Relaxed structures: Ni5GaAs

In Ni5GaAs, a fraction x of the Ga atoms was replaced by Al. Every composition used one cell of 14 atoms with 2 of these sites, and the atoms and the lattice relaxed.

Ni10AlGaAs2 (I4/mmm), relaxed in PBEsol:
{"group": "I4/mmm", "cell": {"a": 5.107, "c": 12.635}, "sites": [["Al", "2a", 0, 0, 0], ["As", "4d", 0, 0.5, 0.25], ["Ga", "2b", 0, 0, 0.5], ["Ni", "4c", 0, 0.5, 0], ["Ni", "16m", 0.2495, 0.2495, 0.136]]}

Ni5AlAs (P4/mmm), relaxed in PBEsol:
{"group": "P4/mmm", "cell": {"a": 3.605, "c": 6.326}, "sites": [["Al", "1c", 0.5, 0.5, 0], ["As", "1b", 0, 0, 0.5], ["Ni", "1a", 0, 0, 0], ["Ni", "4i", 0, 0.5, 0.2719]]}
